Relaxed structures from a DFT study of Ir(cod) adsorbed on Ir(111)

They can include metastable forms and reference structures, such as a clean host or a free molecule. Learned potentials proposed many of the starting structures, and made any amorphous part.

A slab (C8H12Ir97), relaxed in rev-vdW-DF2 with the first 64 atoms held:
117
Lattice="10.9144 0 0 -5.4572 9.4522 0 0 0 30" pbc="T T F"
Ir 1.364 0.788 6
Ir 4.093 0.788 6
Ir 6.822 0.788 6
Ir 9.55 0.788 6
Ir 0 3.151 6
Ir 2.729 3.151 6
Ir 5.457 3.151 6
Ir 8.186 3.151 6
Ir -1.364 5.514 6
Ir 1.364 5.514 6
Ir 4.093 5.514 6
Ir 6.822 5.514 6
Ir -2.729 7.877 6
Ir 0 7.877 6
Ir 2.729 7.877 6
Ir 5.457 7.877 6
Ir 0 0 8.228
Ir 2.729 0 8.228
Ir 5.457 0 8.228
Ir 8.186 0 8.228
Ir -1.364 2.363 8.228
Ir 1.364 2.363 8.228
Ir 4.093 2.363 8.228
Ir 6.822 2.363 8.228
Ir -2.729 4.726 8.228
Ir 0 4.726 8.228
Ir 2.729 4.726 8.228
Ir 5.457 4.726 8.228
Ir -4.093 7.089 8.228
Ir -1.364 7.089 8.228
Ir 1.364 7.089 8.228
Ir 4.093 7.089 8.228
Ir 0 1.575 10.456
Ir 2.729 1.575 10.456
Ir 5.457 1.575 10.456
Ir 8.186 1.575 10.456
Ir -1.364 3.938 10.456
Ir 1.364 3.938 10.456
Ir 4.093 3.938 10.456
Ir 6.822 3.938 10.456
Ir -2.729 6.301 10.456
Ir 0 6.301 10.456
Ir 2.729 6.301 10.456
Ir 5.457 6.301 10.456
Ir -4.093 8.665 10.456
Ir -1.364 8.665 10.456
Ir 1.364 8.665 10.456
Ir 4.093 8.665 10.456
Ir 1.364 0.788 12.684
Ir 4.093 0.788 12.684
Ir 6.822 0.788 12.684
Ir 9.55 0.788 12.684
Ir 0 3.151 12.684
Ir 2.729 3.151 12.684
Ir 5.457 3.151 12.684
Ir 8.186 3.151 12.684
Ir -1.364 5.514 12.684
Ir 1.364 5.514 12.684
Ir 4.093 5.514 12.684
Ir 6.822 5.514 12.684
Ir -2.729 7.877 12.684
Ir 0 7.877 12.684
Ir 2.729 7.877 12.684
Ir 5.457 7.877 12.684
Ir 8.193 0.002 14.898
Ir -1.363 2.374 14.915
Ir 1.369 2.36 14.901
Ir 4.098 2.36 14.897
Ir 6.833 2.362 14.894
Ir -0.008 4.72 14.914
Ir 2.734 4.723 14.906
Ir 5.469 4.727 14.907
Ir 8.184 4.726 14.913
Ir -4.087 7.077 14.909
Ir -1.357 7.08 14.894
Ir 1.367 7.083 14.896
Ir 4.101 7.085 14.909
Ir -5.452 9.449 14.907
Ir -2.723 9.449 14.898
Ir 0.004 9.449 14.902
Ir 8.201 1.546 17.076
Ir 0.015 1.564 17.088
Ir 2.741 1.567 17.084
Ir 5.468 1.565 17.082
Ir -1.317 3.915 17.127
Ir 1.381 3.931 17.087
Ir 4.095 3.926 17.084
Ir 6.76 3.881 17.134
Ir 0.035 6.302 17.077
Ir 2.739 6.296 17.089
Ir 5.466 6.296 17.097
Ir -2.708 6.374 17.13
Ir -4.081 8.667 17.084
Ir -1.351 8.657 17.083
Ir 1.378 8.656 17.084
Ir 4.103 8.658 17.089
Ir 8.092 4.772 19.136
H 8.08 2.097 19.689
H -0.416 5.841 19.78
H -0.53 2.457 20.146
C 8.339 2.958 20.325
H -2.334 7.178 20.263
C -1.168 5.385 20.439
H 6.253 3.4 20.526
C -2.321 6.173 20.703
C 7.254 3.72 20.838
C -1.192 2.892 20.916
C -0.645 4.273 21.33
H 0.454 4.256 21.265
H 6.745 6.548 21.675
H -1.175 2.189 21.771
C -3.244 5.988 21.887
C 7.318 4.508 22.138
H -0.891 4.493 22.38
H 6.342 4.447 22.641
H 8.045 4.044 22.821
H -2.805 6.448 22.792

A slab (C8H12Ir97), relaxed in rev-vdW-DF2 with the first 64 atoms held:
117
Lattice="10.9144 0 0 -5.4572 9.4522 0 0 0 30" pbc="T T F"
Ir 1.364 0.788 6
Ir 4.093 0.788 6
Ir 6.822 0.788 6
Ir 9.55 0.788 6
Ir 0 3.151 6
Ir 2.729 3.151 6
Ir 5.457 3.151 6
Ir 8.186 3.151 6
Ir -1.364 5.514 6
Ir 1.364 5.514 6
Ir 4.093 5.514 6
Ir 6.822 5.514 6
Ir -2.729 7.877 6
Ir 0 7.877 6
Ir 2.729 7.877 6
Ir 5.457 7.877 6
Ir 0 0 8.228
Ir 2.729 0 8.228
Ir 5.457 0 8.228
Ir 8.186 0 8.228
Ir -1.364 2.363 8.228
Ir 1.364 2.363 8.228
Ir 4.093 2.363 8.228
Ir 6.822 2.363 8.228
Ir -2.729 4.726 8.228
Ir 0 4.726 8.228
Ir 2.729 4.726 8.228
Ir 5.457 4.726 8.228
Ir -4.093 7.089 8.228
Ir -1.364 7.089 8.228
Ir 1.364 7.089 8.228
Ir 4.093 7.089 8.228
Ir 0 1.575 10.456
Ir 2.729 1.575 10.456
Ir 5.457 1.575 10.456
Ir 8.186 1.575 10.456
Ir -1.364 3.938 10.456
Ir 1.364 3.938 10.456
Ir 4.093 3.938 10.456
Ir 6.822 3.938 10.456
Ir -2.729 6.301 10.456
Ir 0 6.301 10.456
Ir 2.729 6.301 10.456
Ir 5.457 6.301 10.456
Ir -4.093 8.665 10.456
Ir -1.364 8.665 10.456
Ir 1.364 8.665 10.456
Ir 4.093 8.665 10.456
Ir 1.364 0.788 12.684
Ir 4.093 0.788 12.684
Ir 6.822 0.788 12.684
Ir 9.55 0.788 12.684
Ir 0 3.151 12.684
Ir 2.729 3.151 12.684
Ir 5.457 3.151 12.684
Ir 8.186 3.151 12.684
Ir -1.364 5.514 12.684
Ir 1.364 5.514 12.684
Ir 4.093 5.514 12.684
Ir 6.822 5.514 12.684
Ir -2.729 7.877 12.684
Ir 0 7.877 12.684
Ir 2.729 7.877 12.684
Ir 5.457 7.877 12.684
Ir -1.359 2.359 14.897
Ir 1.366 2.36 14.903
Ir 4.095 2.365 14.9
Ir 6.824 2.361 14.903
Ir -2.722 4.723 14.898
Ir 0.005 4.725 14.898
Ir 2.739 4.738 14.922
Ir 5.457 4.722 14.889
Ir -1.362 7.086 14.907
Ir 1.381 7.086 14.916
Ir 4.102 7.089 14.912
Ir 6.817 7.087 14.908
Ir -2.733 9.446 14.907
Ir 0.004 9.448 14.9
Ir 2.726 9.447 14.887
Ir 5.458 9.436 14.915
Ir 0.014 1.579 17.089
Ir 2.739 1.565 17.087
Ir 5.465 1.569 17.085
Ir 8.199 1.571 17.08
Ir -1.347 3.928 17.083
Ir 1.373 3.931 17.088
Ir 4.105 3.91 17.077
Ir 6.834 3.926 17.083
Ir 5.551 6.232 17.136
Ir -2.702 6.292 17.088
Ir 0.01 6.291 17.086
Ir 2.714 6.286 17.127
Ir -4.082 8.655 17.1
Ir -1.356 8.66 17.089
Ir 1.353 8.671 17.077
Ir 4.085 8.743 17.13
Ir 4.248 7.155 19.131
H 4.25 4.485 19.699
H 1.845 8.235 19.772
H 1.946 4.854 20.151
H 9.223 0.115 20.252
C 3.993 5.348 20.332
C 2.594 7.779 20.434
H 6.079 5.787 20.534
C 3.749 8.564 20.697
C 5.078 6.108 20.845
C 2.608 5.288 20.921
H 0.967 6.661 21.262
C 2.065 6.673 21.329
H 5.597 8.937 21.669
H 2.586 4.588 21.778
C 4.67 8.382 21.882
C 5.015 6.902 22.142
H 2.311 6.897 22.379
H 5.99 6.84 22.647
H 4.285 6.444 22.825
H 4.231 8.848 22.785

A slab (C8H12Ir97), relaxed in rev-vdW-DF2 with the first 64 atoms held:
117
Lattice="10.9144 0 0 -5.4572 9.4522 0 0 0 30" pbc="T T F"
Ir 1.364 0.788 6
Ir 4.093 0.788 6
Ir 6.822 0.788 6
Ir 9.55 0.788 6
Ir 0 3.151 6
Ir 2.729 3.151 6
Ir 5.457 3.151 6
Ir 8.186 3.151 6
Ir -1.364 5.514 6
Ir 1.364 5.514 6
Ir 4.093 5.514 6
Ir 6.822 5.514 6
Ir -2.729 7.877 6
Ir 0 7.877 6
Ir 2.729 7.877 6
Ir 5.457 7.877 6
Ir 0 0 8.228
Ir 2.729 0 8.228
Ir 5.457 0 8.228
Ir 8.186 0 8.228
Ir -1.364 2.363 8.228
Ir 1.364 2.363 8.228
Ir 4.093 2.363 8.228
Ir 6.822 2.363 8.228
Ir -2.729 4.726 8.228
Ir 0 4.726 8.228
Ir 2.729 4.726 8.228
Ir 5.457 4.726 8.228
Ir -4.093 7.089 8.228
Ir -1.364 7.089 8.228
Ir 1.364 7.089 8.228
Ir 4.093 7.089 8.228
Ir 0 1.575 10.456
Ir 2.729 1.575 10.456
Ir 5.457 1.575 10.456
Ir 8.186 1.575 10.456
Ir -1.364 3.938 10.456
Ir 1.364 3.938 10.456
Ir 4.093 3.938 10.456
Ir 6.822 3.938 10.456
Ir -2.729 6.301 10.456
Ir 0 6.301 10.456
Ir 2.729 6.301 10.456
Ir 5.457 6.301 10.456
Ir -4.093 8.665 10.456
Ir -1.364 8.665 10.456
Ir 1.364 8.665 10.456
Ir 4.093 8.665 10.456
Ir 1.364 0.788 12.684
Ir 4.093 0.788 12.684
Ir 6.822 0.788 12.684
Ir 9.55 0.788 12.684
Ir 0 3.151 12.684
Ir 2.729 3.151 12.684
Ir 5.457 3.151 12.684
Ir 8.186 3.151 12.684
Ir -1.364 5.514 12.684
Ir 1.364 5.514 12.684
Ir 4.093 5.514 12.684
Ir 6.822 5.514 12.684
Ir -2.729 7.877 12.684
Ir 0 7.877 12.684
Ir 2.729 7.877 12.684
Ir 5.457 7.877 12.684
Ir -1.355 2.357 14.907
Ir 1.369 2.352 14.903
Ir 4.097 2.355 14.895
Ir 6.829 2.357 14.889
Ir -2.72 4.732 14.913
Ir 0.005 4.722 14.897
Ir 2.734 4.721 14.897
Ir 5.467 4.725 14.895
Ir -4.086 7.098 14.916
Ir -1.366 7.084 14.888
Ir 1.357 7.078 14.911
Ir 4.096 7.088 14.898
Ir -5.437 9.437 14.916
Ir -2.739 9.433 14.924
Ir -0.006 9.439 14.915
Ir 2.73 9.444 14.902
Ir 0.014 1.564 17.087
Ir 2.736 1.593 17.073
Ir 5.487 1.583 17.07
Ir 8.197 1.567 17.085
Ir -1.346 3.906 17.086
Ir 1.377 3.932 17.083
Ir 4.11 3.931 17.085
Ir 6.833 3.928 17.076
Ir -2.704 6.27 17.096
Ir 2.745 6.288 17.086
Ir 5.45 6.279 17.065
Ir -1.351 8.723 17.081
Ir 1.393 8.656 17.093
Ir 4.098 8.651 17.08
Ir 0.039 6.269 17.151
Ir -4.09 8.65 17.277
Ir -1.273 7.314 19.154
H 3.33 1.226 19.346
H 7.232 6.217 19.332
C -4.024 8.332 19.427
H 5.82 8.085 19.584
C -3.241 7.09 19.849
H 5.291 0.115 20.037
H 1.083 0.935 19.989
C 1.744 0.103 20.287
C 3.187 0.621 20.272
C -1.115 9.103 20.34
H 3.315 1.353 21.094
C -1.015 7.958 21.188
H -4.005 9.301 21.323
H -2.985 5.674 21.427
C -3.209 6.751 21.352
H 0 7.658 21.477
H 6.699 6.89 21.788
C -2.136 7.536 22.123
H -2.564 8.428 22.609
H -1.723 6.912 22.929

A slab (C8H12Ir97), relaxed in rev-vdW-DF2 with the first 64 atoms held:
117
Lattice="10.9144 0 0 -5.4572 9.4522 0 0 0 30" pbc="T T F"
Ir 1.364 0.788 6
Ir 4.093 0.788 6
Ir 6.822 0.788 6
Ir 9.55 0.788 6
Ir 0 3.151 6
Ir 2.729 3.151 6
Ir 5.457 3.151 6
Ir 8.186 3.151 6
Ir -1.364 5.514 6
Ir 1.364 5.514 6
Ir 4.093 5.514 6
Ir 6.822 5.514 6
Ir -2.729 7.877 6
Ir 0 7.877 6
Ir 2.729 7.877 6
Ir 5.457 7.877 6
Ir 0 0 8.228
Ir 2.729 0 8.228
Ir 5.457 0 8.228
Ir 8.186 0 8.228
Ir -1.364 2.363 8.228
Ir 1.364 2.363 8.228
Ir 4.093 2.363 8.228
Ir 6.822 2.363 8.228
Ir -2.729 4.726 8.228
Ir 0 4.726 8.228
Ir 2.729 4.726 8.228
Ir 5.457 4.726 8.228
Ir -4.093 7.089 8.228
Ir -1.364 7.089 8.228
Ir 1.364 7.089 8.228
Ir 4.093 7.089 8.228
Ir 0 1.575 10.456
Ir 2.729 1.575 10.456
Ir 5.457 1.575 10.456
Ir 8.186 1.575 10.456
Ir -1.364 3.938 10.456
Ir 1.364 3.938 10.456
Ir 4.093 3.938 10.456
Ir 6.822 3.938 10.456
Ir -2.729 6.301 10.456
Ir 0 6.301 10.456
Ir 2.729 6.301 10.456
Ir 5.457 6.301 10.456
Ir -4.093 8.665 10.456
Ir -1.364 8.665 10.456
Ir 1.364 8.665 10.456
Ir 4.093 8.665 10.456
Ir 1.364 0.788 12.684
Ir 4.093 0.788 12.684
Ir 6.822 0.788 12.684
Ir 9.55 0.788 12.684
Ir 0 3.151 12.684
Ir 2.729 3.151 12.684
Ir 5.457 3.151 12.684
Ir 8.186 3.151 12.684
Ir -1.364 5.514 12.684
Ir 1.364 5.514 12.684
Ir 4.093 5.514 12.684
Ir 6.822 5.514 12.684
Ir -2.729 7.877 12.684
Ir 0 7.877 12.684
Ir 2.729 7.877 12.684
Ir 5.457 7.877 12.684
Ir 0.004 0 14.908
Ir 5.461 0 14.903
Ir 8.19 0.007 14.907
Ir -1.365 2.369 14.909
Ir 1.37 2.36 14.898
Ir 4.099 2.36 14.896
Ir 6.835 2.369 14.913
Ir 0.003 4.729 14.887
Ir 2.732 4.725 14.903
Ir 5.46 4.73 14.888
Ir 8.188 4.718 14.912
Ir -4.081 7.076 14.917
Ir -1.368 7.075 14.921
Ir 1.364 7.087 14.898
Ir 4.099 7.088 14.902
Ir -2.725 9.448 14.898
Ir 0.02 1.558 17.088
Ir 2.744 1.566 17.082
Ir 5.46 1.56 17.089
Ir 8.2 1.571 17.101
Ir -1.263 3.896 17.129
Ir 1.378 3.935 17.083
Ir 4.101 3.928 17.08
Ir 6.742 3.9 17.135
Ir -2.714 6.321 17.128
Ir 0.031 6.307 17.078
Ir 2.737 6.298 17.086
Ir 5.448 6.305 17.077
Ir -4.078 8.661 17.087
Ir -1.354 8.661 17.087
Ir 1.379 8.66 17.086
Ir 4.101 8.66 17.089
Ir 8.196 4.553 19.131
H 5.88 5.883 19.702
H -0.584 6.095 19.773
H -3.564 7.694 20.157
H -0.389 3.764 20.251
C 6.756 5.673 20.334
C -1.353 5.672 20.435
H 6.094 3.647 20.53
C -1.249 4.28 20.697
C 6.873 4.352 20.843
C -3.518 6.902 20.925
C -2.047 6.68 21.333
H -1.51 7.638 21.269
H 9.068 2.49 21.666
H -4.114 7.269 21.783
C -1.867 3.57 21.88
C 7.593 4.007 22.139
H -1.976 6.353 22.382
H 7.052 3.191 22.641
H -1.244 3.717 22.784
H 7.558 4.866 22.825

A slab (C8H12Ir97), relaxed in rev-vdW-DF2 with the first 64 atoms held:
117
Lattice="10.9144 0 0 -5.4572 9.4522 0 0 0 30" pbc="T T F"
Ir 1.364 0.788 6
Ir 4.093 0.788 6
Ir 6.822 0.788 6
Ir 9.55 0.788 6
Ir 0 3.151 6
Ir 2.729 3.151 6
Ir 5.457 3.151 6
Ir 8.186 3.151 6
Ir -1.364 5.514 6
Ir 1.364 5.514 6
Ir 4.093 5.514 6
Ir 6.822 5.514 6
Ir -2.729 7.877 6
Ir 0 7.877 6
Ir 2.729 7.877 6
Ir 5.457 7.877 6
Ir 0 0 8.228
Ir 2.729 0 8.228
Ir 5.457 0 8.228
Ir 8.186 0 8.228
Ir -1.364 2.363 8.228
Ir 1.364 2.363 8.228
Ir 4.093 2.363 8.228
Ir 6.822 2.363 8.228
Ir -2.729 4.726 8.228
Ir 0 4.726 8.228
Ir 2.729 4.726 8.228
Ir 5.457 4.726 8.228
Ir -4.093 7.089 8.228
Ir -1.364 7.089 8.228
Ir 1.364 7.089 8.228
Ir 4.093 7.089 8.228
Ir 0 1.575 10.456
Ir 2.729 1.575 10.456
Ir 5.457 1.575 10.456
Ir 8.186 1.575 10.456
Ir -1.364 3.938 10.456
Ir 1.364 3.938 10.456
Ir 4.093 3.938 10.456
Ir 6.822 3.938 10.456
Ir -2.729 6.301 10.456
Ir 0 6.301 10.456
Ir 2.729 6.301 10.456
Ir 5.457 6.301 10.456
Ir -4.093 8.665 10.456
Ir -1.364 8.665 10.456
Ir 1.364 8.665 10.456
Ir 4.093 8.665 10.456
Ir 1.364 0.788 12.684
Ir 4.093 0.788 12.684
Ir 6.822 0.788 12.684
Ir 9.55 0.788 12.684
Ir 0 3.151 12.684
Ir 2.729 3.151 12.684
Ir 5.457 3.151 12.684
Ir 8.186 3.151 12.684
Ir -1.364 5.514 12.684
Ir 1.364 5.514 12.684
Ir 4.093 5.514 12.684
Ir 6.822 5.514 12.684
Ir -2.729 7.877 12.684
Ir 0 7.877 12.684
Ir 2.729 7.877 12.684
Ir 5.457 7.877 12.684
Ir 2.736 0.007 14.914
Ir 5.458 0.004 14.91
Ir 4.096 2.35 14.922
Ir -1.361 2.362 14.901
Ir 1.355 2.37 14.875
Ir 6.834 2.368 14.875
Ir -2.725 4.725 14.903
Ir 0.003 4.727 14.905
Ir 2.737 4.716 14.912
Ir 5.457 4.715 14.912
Ir -4.087 7.089 14.905
Ir -1.36 7.099 14.916
Ir 1.367 7.087 14.905
Ir 4.097 7.083 14.899
Ir -5.452 9.451 14.899
Ir 2.732 9.451 14.899
Ir 0.017 1.567 17.077
Ir 2.7 1.567 17.143
Ir 5.51 1.557 17.134
Ir 8.191 1.571 17.076
Ir -1.355 3.931 17.084
Ir 1.373 3.927 17.081
Ir 4.104 3.928 17.107
Ir 6.834 3.925 17.083
Ir -2.716 6.291 17.086
Ir 0.01 6.29 17.085
Ir 2.744 6.289 17.088
Ir 5.468 6.288 17.089
Ir -4.104 8.645 17.082
Ir 1.401 8.643 17.084
Ir -1.347 8.654 17.137
Ir 4.106 8.655 17.082
Ir 4.093 0.931 19.203
H -3.662 9.024 19.747
H 0.798 8.848 19.765
H -2.176 7.209 20.134
H 6.429 1.713 20.306
C -2.778 9.221 20.372
C 0.028 9.243 20.443
H 2.006 1.786 20.647
C 5.579 1.177 20.747
C 2.794 1.075 20.926
C -2.123 7.98 20.922
H -0.105 7.247 21.209
C -0.647 8.199 21.315
H 4.981 2.927 21.788
H -2.704 7.588 21.778
C 4.973 1.839 21.964
C 3.525 1.38 22.226
H -0.562 8.49 22.374
H 2.984 2.172 22.764
H 3.507 0.496 22.881
H 5.609 1.666 22.852
